Trigonal BaCa3Rh6Cu2 from first principles

This crystal was modelled from Ca2Pt3Cu (R-3m; itself a constructed crystal) by replacing 25% of the Ca by Ba in an ordered pattern, then replacing Pt by Rh.

The DFT code relaxed the cell in r2SCAN, with the DFT code's soft PAW datasets, plane waves to 500 eV, Gaussian smearing of 0.1 eV. A copy was also relaxed with the hybrid HSE06 and PBEsol.

Computing times, on virtual CPUs of a shared AMD EPYC server
Method | k-points | One run
r2SCAN | 6×6×6 | 2 min on 1 CPU
PBEsol | 6×6×6 | 84 s on 1 CPU
r2SCAN+rVV10 | 6×6×6 | 1.7 min on 1 CPU
HSE06 | 6×6×6 | 3.8 min on 12 CPUs
One run is the wall time to compute the 12-atom cell from scratch, at fixed geometry with those k-points, plus any analysis of its bands, orbitals and charges, which differs between methods.

HSE06 tends to make a metal's bands too wide and its moments too large, so a GGA is often nearer to measurement. The density of states is a broadened average over interpolated bands, and can be 20% or more from the value at the Fermi level itself.

{"space_group": "R3m (No. 160, hexagonal axes)", "abc_angstrom": [5.401, 5.401, 25.527], "angles": [90, 90, 120], "sites": [["Ba", "3a", 0, 0, 0.188], ["Ca", "3a", 0, 0, 0.6876], ["Ca", "3a", 0, 0, 0.3134], ["Ca", "3a", 0, 0, 0.8109], ["Cu", "3a", 0, 0, 0.0001], ["Cu", "3a", 0, 0, 0.4992], ["Rh", "9b", 0.1678, 0.3356, 0.0811], ["Rh", "9b", 0.0014, 0.5007, 0.2525]]}

Formation energy (eV/atom): r2SCAN gives −0.309, HSE06 gives −0.318, PBEsol gives −0.262
Volume per atom (Å³): r2SCAN gives 17.91, HSE06 gives 17.96, PBEsol gives 17.48
Density of states within 0.4 eV of E_F (states/eV per atom): r2SCAN gives 0.83, HSE06 gives 0.62, PBEsol gives 0.89

It has no band gap in r2SCAN, and the states at the Fermi level are mainly Rh d. It has none in HSE06 either.

At 0 K, the machine-learned potential MACE-MPA-0 finds no imaginary vibration in a supercell of 48 atoms.